Relaxed surfaces of SnMo6S8 (R-3)

Miller indices refer to the conventional cell with roughly a = 9.3 Å, c = 11.5 Å. A slab's termination, or an adsorbate's site, needn't be the most stable one. Unless it was free, the lattice is the bulk crystal's, which may come from another functional.

A (10-11) slab (24 Mo, 32 S and 4 Sn atoms), relaxed in RPBE with the first 30 atoms held:
60
Lattice="9.4228 0 0 0 9.4128 0 0 0 27.8988" pbc="T T F"
Mo 8.546 3.051 11.019
Mo 3.834 7.758 11.019
Mo 3.165 0.975 11.167
Mo 7.876 5.681 11.167
S 7.571 0.634 11.423
S 2.86 5.34 11.423
S 1.182 2.383 12.188
S 5.893 7.089 12.188
S 4.711 2.413 12.332
S 0 7.119 12.332
Mo 5.381 0.097 12.407
Mo 0.669 4.803 12.407
S 7.745 4.157 13.094
S 3.033 8.864 13.094
Sn 4.711 4.696 13.949
Sn 0 9.403 13.949
S 6.389 0.529 14.805
S 1.678 5.236 14.805
Mo 8.753 4.59 15.492
Mo 4.042 9.296 15.492
S 0 2.274 15.567
S 4.711 6.98 15.567
S 3.53 2.304 15.711
S 8.241 7.01 15.711
S 6.563 4.053 16.476
S 1.852 8.759 16.476
Mo 1.547 3.712 16.732
Mo 6.258 8.418 16.732
Mo 5.589 1.635 16.88
Mo 0.877 6.341 16.88
Sn 8.861 9.336 7.733
S 6.305 0.645 8.102
S 1.574 5.285 8.125
S 4.681 7.006 8.849
S 9.399 2.298 8.856
Mo 8.781 4.639 8.884
Mo 4.068 9.322 8.905
S 8.223 7.02 9.05
S 3.522 2.314 9.075
S 6.599 4.035 9.794
S 1.858 8.777 9.767
Mo 1.557 3.75 10.047
Mo 6.228 8.446 10.069
Mo 5.6 1.681 10.239
Mo 0.896 6.348 10.223
Mo 8.534 3.005 17.659
Mo 3.815 7.751 17.676
Mo 7.906 5.653 17.83
Mo 3.155 0.937 17.851
S 7.535 0.652 18.105
S 2.854 5.323 18.132
S 1.19 2.372 18.824
S 5.911 7.079 18.849
Mo 5.353 0.048 19.015
S 4.735 2.388 19.043
Mo 0.643 4.777 18.993
S 0.03 7.093 19.049
S 7.83 4.042 19.796
S 3.137 8.814 19.774
Sn 5.273 4.764 20.166

A (10-11) slab with H added as an adsorbate (1 H, 24 Mo, 32 S and 4 Sn atoms), relaxed in RPBE with the first 45 atoms held:
61
Lattice="0 9.4128 0 -9.4228 0 0 0 0 27.8988" pbc="T T F"
Sn -0.562 9.336 6.483
S -3.118 0.645 6.852
S -7.848 5.285 6.875
S -0.024 2.298 7.606
Mo -0.641 4.639 7.634
S -4.741 7.006 7.599
Mo -5.355 9.322 7.655
S -5.901 2.314 7.825
S -1.2 7.02 7.8
S -2.824 4.035 8.544
S -7.565 8.777 8.517
Mo -7.866 3.75 8.797
Mo -3.195 8.446 8.819
Mo -3.822 1.681 8.989
Mo -8.527 6.348 8.973
Mo -0.877 3.051 9.769
Mo -5.589 7.758 9.769
Mo -6.258 0.975 9.917
Mo -1.547 5.681 9.917
S -1.852 0.634 10.173
S -6.563 5.34 10.173
S -8.241 2.383 10.938
S -3.53 7.089 10.938
S -4.711 2.413 11.082
S 0 7.119 11.082
Mo -4.042 0.097 11.157
Mo -8.753 4.803 11.157
S -1.678 4.157 11.844
S -6.389 8.864 11.844
Sn -4.711 4.696 12.699
Sn 0 9.403 12.699
S -3.033 0.529 13.555
S -7.745 5.236 13.555
Mo -0.669 4.59 14.242
Mo -5.381 9.296 14.242
S 0 2.274 14.317
S -4.711 6.98 14.317
S -5.893 2.304 14.461
S -1.182 7.01 14.461
S -2.86 4.053 15.226
S -7.571 8.759 15.226
Mo -7.876 3.712 15.482
Mo -3.165 8.418 15.482
Mo -3.834 1.635 15.63
Mo -8.546 6.341 15.63
Mo -0.89 2.998 16.409
Mo -5.607 7.745 16.423
Mo -6.258 0.938 16.599
Mo -1.525 5.635 16.571
S -1.886 0.648 16.854
S -6.573 5.328 16.877
H -8.7 7.885 17.324
S -8.247 2.345 17.573
S -3.529 7.06 17.587
Mo -8.76 4.736 17.739
Mo -4.07 0.042 17.764
S -4.684 2.383 17.796
S -0.099 7.024 18.046
S -6.284 8.811 18.53
S -1.585 4.017 18.551
Sn -4.127 4.745 18.929

A (10-11) slab with H added as an adsorbate (1 H, 24 Mo, 32 S and 4 Sn atoms), relaxed in RPBE with the first 45 atoms held:
61
Lattice="0 9.4128 0 -9.4228 0 0 0 0 27.8988" pbc="T T F"
Sn -0.562 9.336 6.483
S -3.118 0.645 6.852
S -7.848 5.285 6.875
S -0.024 2.298 7.606
Mo -0.641 4.639 7.634
S -4.741 7.006 7.599
Mo -5.355 9.322 7.655
S -5.901 2.314 7.825
S -1.2 7.02 7.8
S -2.824 4.035 8.544
S -7.565 8.777 8.517
Mo -7.866 3.75 8.797
Mo -3.195 8.446 8.819
Mo -3.822 1.681 8.989
Mo -8.527 6.348 8.973
Mo -0.877 3.051 9.769
Mo -5.589 7.758 9.769
Mo -6.258 0.975 9.917
Mo -1.547 5.681 9.917
S -1.852 0.634 10.173
S -6.563 5.34 10.173
S -8.241 2.383 10.938
S -3.53 7.089 10.938
S -4.711 2.413 11.082
S 0 7.119 11.082
Mo -4.042 0.097 11.157
Mo -8.753 4.803 11.157
S -1.678 4.157 11.844
S -6.389 8.864 11.844
Sn -4.711 4.696 12.699
Sn 0 9.403 12.699
S -3.033 0.529 13.555
S -7.745 5.236 13.555
Mo -0.669 4.59 14.242
Mo -5.381 9.296 14.242
S 0 2.274 14.317
S -4.711 6.98 14.317
S -5.893 2.304 14.461
S -1.182 7.01 14.461
S -2.86 4.053 15.226
S -7.571 8.759 15.226
Mo -7.876 3.712 15.482
Mo -3.165 8.418 15.482
Mo -3.834 1.635 15.63
Mo -8.546 6.341 15.63
Mo -0.891 2.998 16.422
Mo -5.575 7.752 16.427
Mo -6.263 0.925 16.61
Mo -1.489 5.637 16.621
S -6.502 5.33 16.753
S -1.896 0.65 16.869
S -8.228 2.32 17.53
S -3.474 7.1 17.605
Mo -4.07 0.044 17.781
S -4.735 2.388 17.838
Mo -8.729 4.733 17.799
S -9.304 7.074 17.805
S -1.534 4.042 18.512
S -6.277 8.809 18.539
Sn -5.894 4.715 19.217
H -7.892 4.696 19.509

A (10-11) slab with N added as an adsorbate (24 Mo, 1 N, 32 S and 4 Sn atoms), relaxed in RPBE with the first 45 atoms held:
61
Lattice="0 9.4128 0 -9.4228 0 0 0 0 27.8988" pbc="T T F"
Sn -0.562 9.336 6.483
S -3.118 0.645 6.852
S -7.848 5.285 6.875
S -0.024 2.298 7.606
Mo -0.641 4.639 7.634
S -4.741 7.006 7.599
Mo -5.355 9.322 7.655
S -5.901 2.314 7.825
S -1.2 7.02 7.8
S -2.824 4.035 8.544
S -7.565 8.777 8.517
Mo -7.866 3.75 8.797
Mo -3.195 8.446 8.819
Mo -3.822 1.681 8.989
Mo -8.527 6.348 8.973
Mo -0.877 3.051 9.769
Mo -5.589 7.758 9.769
Mo -6.258 0.975 9.917
Mo -1.547 5.681 9.917
S -1.852 0.634 10.173
S -6.563 5.34 10.173
S -8.241 2.383 10.938
S -3.53 7.089 10.938
S -4.711 2.413 11.082
S 0 7.119 11.082
Mo -4.042 0.097 11.157
Mo -8.753 4.803 11.157
S -1.678 4.157 11.844
S -6.389 8.864 11.844
Sn -4.711 4.696 12.699
Sn 0 9.403 12.699
S -3.033 0.529 13.555
S -7.745 5.236 13.555
Mo -0.669 4.59 14.242
Mo -5.381 9.296 14.242
S 0 2.274 14.317
S -4.711 6.98 14.317
S -5.893 2.304 14.461
S -1.182 7.01 14.461
S -2.86 4.053 15.226
S -7.571 8.759 15.226
Mo -7.876 3.712 15.482
Mo -3.165 8.418 15.482
Mo -3.834 1.635 15.63
Mo -8.546 6.341 15.63
Mo -0.881 3.034 16.424
Mo -5.599 7.747 16.424
Mo -6.253 0.944 16.604
Mo -1.451 5.627 16.624
S -6.503 5.346 16.731
S -1.88 0.661 16.848
S -8.275 2.307 17.518
S -3.498 7.053 17.572
Mo -4.055 0.03 17.758
S -4.695 2.377 17.825
S -9.274 6.924 17.878
Mo -8.358 4.652 18.226
S -1.352 4.148 18.548
S -6.273 8.812 18.524
Sn -5.212 4.732 19.185
N -7.317 4.501 19.633

A (10-11) slab with N added as an adsorbate (24 Mo, 1 N, 32 S and 4 Sn atoms), relaxed in RPBE with the first 45 atoms held:
61
Lattice="0 9.4128 0 -9.4228 0 0 0 0 27.8988" pbc="T T F"
Sn -0.562 9.336 6.483
S -3.118 0.645 6.852
S -7.848 5.285 6.875
S -0.024 2.298 7.606
Mo -0.641 4.639 7.634
S -4.741 7.006 7.599
Mo -5.355 9.322 7.655
S -5.901 2.314 7.825
S -1.2 7.02 7.8
S -2.824 4.035 8.544
S -7.565 8.777 8.517
Mo -7.866 3.75 8.797
Mo -3.195 8.446 8.819
Mo -3.822 1.681 8.989
Mo -8.527 6.348 8.973
Mo -0.877 3.051 9.769
Mo -5.589 7.758 9.769
Mo -6.258 0.975 9.917
Mo -1.547 5.681 9.917
S -1.852 0.634 10.173
S -6.563 5.34 10.173
S -8.241 2.383 10.938
S -3.53 7.089 10.938
S -4.711 2.413 11.082
S 0 7.119 11.082
Mo -4.042 0.097 11.157
Mo -8.753 4.803 11.157
S -1.678 4.157 11.844
S -6.389 8.864 11.844
Sn -4.711 4.696 12.699
Sn 0 9.403 12.699
S -3.033 0.529 13.555
S -7.745 5.236 13.555
Mo -0.669 4.59 14.242
Mo -5.381 9.296 14.242
S 0 2.274 14.317
S -4.711 6.98 14.317
S -5.893 2.304 14.461
S -1.182 7.01 14.461
S -2.86 4.053 15.226
S -7.571 8.759 15.226
Mo -7.876 3.712 15.482
Mo -3.165 8.418 15.482
Mo -3.834 1.635 15.63
Mo -8.546 6.341 15.63
Mo -0.888 3.006 16.42
Mo -5.581 7.768 16.421
Mo -6.214 0.931 16.602
Mo -1.516 5.67 16.592
S -1.905 0.641 16.867
S -6.558 5.345 16.854
S -8.219 2.353 17.558
S -3.496 7.155 17.63
Mo -8.755 4.78 17.735
S -4.649 2.394 17.801
S -9.383 7.097 17.799
Mo -3.822 0.151 18.391
S -6.173 8.833 18.528
S -1.544 4.037 18.559
Sn -4.015 4.769 18.99
N -3.298 0.319 19.975

A (10-11) slab with C added as an adsorbate (1 C, 24 Mo, 32 S and 4 Sn atoms), relaxed in RPBE with the first 45 atoms held:
61
Lattice="0 9.4128 0 -9.4228 0 0 0 0 27.8988" pbc="T T F"
Sn -0.562 9.336 6.483
S -3.118 0.645 6.852
S -7.848 5.285 6.875
S -0.024 2.298 7.606
Mo -0.641 4.639 7.634
S -4.741 7.006 7.599
Mo -5.355 9.322 7.655
S -5.901 2.314 7.825
S -1.2 7.02 7.8
S -2.824 4.035 8.544
S -7.565 8.777 8.517
Mo -7.866 3.75 8.797
Mo -3.195 8.446 8.819
Mo -3.822 1.681 8.989
Mo -8.527 6.348 8.973
Mo -0.877 3.051 9.769
Mo -5.589 7.758 9.769
Mo -6.258 0.975 9.917
Mo -1.547 5.681 9.917
S -1.852 0.634 10.173
S -6.563 5.34 10.173
S -8.241 2.383 10.938
S -3.53 7.089 10.938
S -4.711 2.413 11.082
S 0 7.119 11.082
Mo -4.042 0.097 11.157
Mo -8.753 4.803 11.157
S -1.678 4.157 11.844
S -6.389 8.864 11.844
Sn -4.711 4.696 12.699
Sn 0 9.403 12.699
S -3.033 0.529 13.555
S -7.745 5.236 13.555
Mo -0.669 4.59 14.242
Mo -5.381 9.296 14.242
S 0 2.274 14.317
S -4.711 6.98 14.317
S -5.893 2.304 14.461
S -1.182 7.01 14.461
S -2.86 4.053 15.226
S -7.571 8.759 15.226
Mo -7.876 3.712 15.482
Mo -3.165 8.418 15.482
Mo -3.834 1.635 15.63
Mo -8.546 6.341 15.63
Mo -0.879 3.002 16.412
Mo -5.547 7.672 16.482
Mo -6.301 1.027 16.554
Mo -1.482 5.634 16.59
S -1.878 0.628 16.847
S -6.534 5.311 16.856
S -3.405 7.031 17.525
S -8.243 2.362 17.575
Mo -8.741 4.768 17.743
S -4.651 2.367 17.841
S -9.352 7.087 17.812
Mo -3.97 9.397 17.814
C -6.256 9.222 18.003
S -1.524 4.007 18.577
Sn -4.041 4.694 18.93
S -5.817 8.128 19.153

A (10-11) slab with C added as an adsorbate (1 C, 24 Mo, 32 S and 4 Sn atoms), relaxed in RPBE with the first 45 atoms held:
61
Lattice="0 9.4128 0 -9.4228 0 0 0 0 27.8988" pbc="T T F"
Sn -0.562 9.336 6.483
S -3.118 0.645 6.852
S -7.848 5.285 6.875
S -0.024 2.298 7.606
Mo -0.641 4.639 7.634
S -4.741 7.006 7.599
Mo -5.355 9.322 7.655
S -5.901 2.314 7.825
S -1.2 7.02 7.8
S -2.824 4.035 8.544
S -7.565 8.777 8.517
Mo -7.866 3.75 8.797
Mo -3.195 8.446 8.819
Mo -3.822 1.681 8.989
Mo -8.527 6.348 8.973
Mo -0.877 3.051 9.769
Mo -5.589 7.758 9.769
Mo -6.258 0.975 9.917
Mo -1.547 5.681 9.917
S -1.852 0.634 10.173
S -6.563 5.34 10.173
S -8.241 2.383 10.938
S -3.53 7.089 10.938
S -4.711 2.413 11.082
S 0 7.119 11.082
Mo -4.042 0.097 11.157
Mo -8.753 4.803 11.157
S -1.678 4.157 11.844
S -6.389 8.864 11.844
Sn -4.711 4.696 12.699
Sn 0 9.403 12.699
S -3.033 0.529 13.555
S -7.745 5.236 13.555
Mo -0.669 4.59 14.242
Mo -5.381 9.296 14.242
S 0 2.274 14.317
S -4.711 6.98 14.317
S -5.893 2.304 14.461
S -1.182 7.01 14.461
S -2.86 4.053 15.226
S -7.571 8.759 15.226
Mo -7.876 3.712 15.482
Mo -3.165 8.418 15.482
Mo -3.834 1.635 15.63
Mo -8.546 6.341 15.63
Mo -0.941 2.992 16.371
Mo -5.602 7.752 16.421
Mo -6.232 0.914 16.601
C -2.25 0.996 16.595
Mo -1.503 5.619 16.604
S -6.567 5.307 16.873
S -8.287 2.25 17.504
S -1.564 9.186 17.454
S -3.614 6.928 17.561
Mo -8.757 4.667 17.732
Mo -4.009 9.362 17.831
S -4.708 2.317 17.877
S -9.283 6.957 17.881
S -1.581 3.97 18.549
S -6.234 8.83 18.551
Sn -4.137 4.654 18.988

A (10-11) slab with O added as an adsorbate (24 Mo, 1 O, 32 S and 4 Sn atoms), relaxed in RPBE with the first 45 atoms held:
61
Lattice="0 9.4128 0 -9.4228 0 0 0 0 27.8988" pbc="T T F"
Sn -0.562 9.336 6.483
S -3.118 0.645 6.852
S -7.848 5.285 6.875
S -0.024 2.298 7.606
Mo -0.641 4.639 7.634
S -4.741 7.006 7.599
Mo -5.355 9.322 7.655
S -5.901 2.314 7.825
S -1.2 7.02 7.8
S -2.824 4.035 8.544
S -7.565 8.777 8.517
Mo -7.866 3.75 8.797
Mo -3.195 8.446 8.819
Mo -3.822 1.681 8.989
Mo -8.527 6.348 8.973
Mo -0.877 3.051 9.769
Mo -5.589 7.758 9.769
Mo -6.258 0.975 9.917
Mo -1.547 5.681 9.917
S -1.852 0.634 10.173
S -6.563 5.34 10.173
S -8.241 2.383 10.938
S -3.53 7.089 10.938
S -4.711 2.413 11.082
S 0 7.119 11.082
Mo -4.042 0.097 11.157
Mo -8.753 4.803 11.157
S -1.678 4.157 11.844
S -6.389 8.864 11.844
Sn -4.711 4.696 12.699
Sn 0 9.403 12.699
S -3.033 0.529 13.555
S -7.745 5.236 13.555
Mo -0.669 4.59 14.242
Mo -5.381 9.296 14.242
S 0 2.274 14.317
S -4.711 6.98 14.317
S -5.893 2.304 14.461
S -1.182 7.01 14.461
S -2.86 4.053 15.226
S -7.571 8.759 15.226
Mo -7.876 3.712 15.482
Mo -3.165 8.418 15.482
Mo -3.834 1.635 15.63
Mo -8.546 6.341 15.63
Mo -0.88 3.04 16.429
Mo -5.611 7.75 16.423
Mo -6.257 0.956 16.595
Mo -1.492 5.646 16.593
S -6.482 5.35 16.692
S -1.879 0.662 16.841
S -8.288 2.313 17.545
S -3.513 7.056 17.582
Mo -4.063 0.039 17.757
S -4.687 2.392 17.816
S -9.31 6.924 17.86
Mo -8.377 4.684 18.136
S -1.34 4.177 18.526
S -6.283 8.818 18.518
Sn -5.075 4.796 19.028
O -7.205 4.568 19.514

A (10-11) slab with O added as an adsorbate (24 Mo, 1 O, 32 S and 4 Sn atoms), relaxed in RPBE with the first 45 atoms held:
61
Lattice="0 9.4128 0 -9.4228 0 0 0 0 27.8988" pbc="T T F"
Sn -0.562 9.336 6.483
S -3.118 0.645 6.852
S -7.848 5.285 6.875
S -0.024 2.298 7.606
Mo -0.641 4.639 7.634
S -4.741 7.006 7.599
Mo -5.355 9.322 7.655
S -5.901 2.314 7.825
S -1.2 7.02 7.8
S -2.824 4.035 8.544
S -7.565 8.777 8.517
Mo -7.866 3.75 8.797
Mo -3.195 8.446 8.819
Mo -3.822 1.681 8.989
Mo -8.527 6.348 8.973
Mo -0.877 3.051 9.769
Mo -5.589 7.758 9.769
Mo -6.258 0.975 9.917
Mo -1.547 5.681 9.917
S -1.852 0.634 10.173
S -6.563 5.34 10.173
S -8.241 2.383 10.938
S -3.53 7.089 10.938
S -4.711 2.413 11.082
S 0 7.119 11.082
Mo -4.042 0.097 11.157
Mo -8.753 4.803 11.157
S -1.678 4.157 11.844
S -6.389 8.864 11.844
Sn -4.711 4.696 12.699
Sn 0 9.403 12.699
S -3.033 0.529 13.555
S -7.745 5.236 13.555
Mo -0.669 4.59 14.242
Mo -5.381 9.296 14.242
S 0 2.274 14.317
S -4.711 6.98 14.317
S -5.893 2.304 14.461
S -1.182 7.01 14.461
S -2.86 4.053 15.226
S -7.571 8.759 15.226
Mo -7.876 3.712 15.482
Mo -3.165 8.418 15.482
Mo -3.834 1.635 15.63
Mo -8.546 6.341 15.63
Mo -0.892 3.015 16.412
Mo -5.591 7.774 16.418
Mo -6.227 0.957 16.591
Mo -1.518 5.678 16.583
S -1.838 0.65 16.715
S -6.558 5.348 16.857
S -8.225 2.355 17.555
S -3.529 7.12 17.62
Mo -8.76 4.783 17.735
S -4.65 2.347 17.835
S -9.386 7.101 17.799
Mo -3.647 0.118 18.242
S -1.562 4.049 18.55
S -6.043 8.927 18.513
Sn -4.063 4.75 18.979
O -2.731 0.267 19.673
